Relaxed crystal structures

NiGa2O4 (P4122), relaxed in r2SCANh:
{"group": "P4_122", "cell": {"a": 5.828, "c": 8.225}, "sites": [["Ni", "4a", 0, 0.2447, 0], ["Ga", "4b", 0.5, 0.2421, 0], ["Ga", "4c", 0.2534, 0.2534, 0.375], ["O", "8d", -0.0106, 0.2587, 0.2495], ["O", "8d", 0.5136, 0.2589, 0.2402]]}

Ni3Ga2GeO8 (P213), relaxed in r2SCAN+U:
{"group": "P2_13", "cell": {"a": 8.256}, "sites": [["Ge", "4a", 0.0032, 0.0032, 0.0032], ["Ga", "4a", 0.2483, 0.2483, 0.2483], ["Ga", "4a", 0.6207, 0.6207, 0.6207], ["Ni", "12b", 0.1244, 0.3803, 0.8722], ["O", "4a", 0.3766, 0.3766, 0.3766], ["O", "4a", 0.8797, 0.8797, 0.8797], ["O", "12b", 0.1205, 0.1146, 0.3782], ["O", "12b", 0.1332, 0.1249, 0.8775]]}

Li3Ni2SbO6 (Fddd), relaxed in r2SCAN+U:
{"group": "Fddd", "origin": 2, "cell": {"a": 5.903, "b": 8.542, "c": 17.782}, "sites": [["Sb", "8a", 0.125, 0.125, 0.125], ["Ni", "16g", 0.125, 0.125, 0.2932], ["Li", "16g", 0.125, 0.625, 0.2861], ["Li", "8b", 0.125, 0.625, 0.125], ["O", "16f", 0.125, 0.3574, 0.125], ["O", "32h", 0.1122, 0.3689, 0.295]]}

Li3BiNi2O6 (Fddd), relaxed in r2SCAN+U:
{"group": "Fddd", "origin": 2, "cell": {"a": 5.987, "b": 8.673, "c": 18.092}, "sites": [["Bi", "8a", 0.125, 0.125, 0.125], ["Ni", "16g", 0.125, 0.125, 0.2931], ["Li", "16g", 0.125, 0.625, 0.2851], ["Li", "8b", 0.125, 0.625, 0.125], ["O", "16f", 0.125, 0.3668, 0.125], ["O", "32h", 0.1188, 0.3649, 0.2914]]}

LiNiVO4 (Pnma), relaxed in r2SCAN+U:
{"group": "Pnma", "cell": {"a": 10.229, "b": 5.938, "c": 4.855}, "sites": [["Li", "4a", 0, 0, 0], ["Ni", "4c", 0.2681, 0.25, 0.9935], ["V", "4c", 0.0943, 0.25, 0.4287], ["O", "4c", 0.0952, 0.25, 0.7798], ["O", "4c", 0.4399, 0.25, 0.2034], ["O", "8d", 0.1688, 0.0216, 0.2725]]}
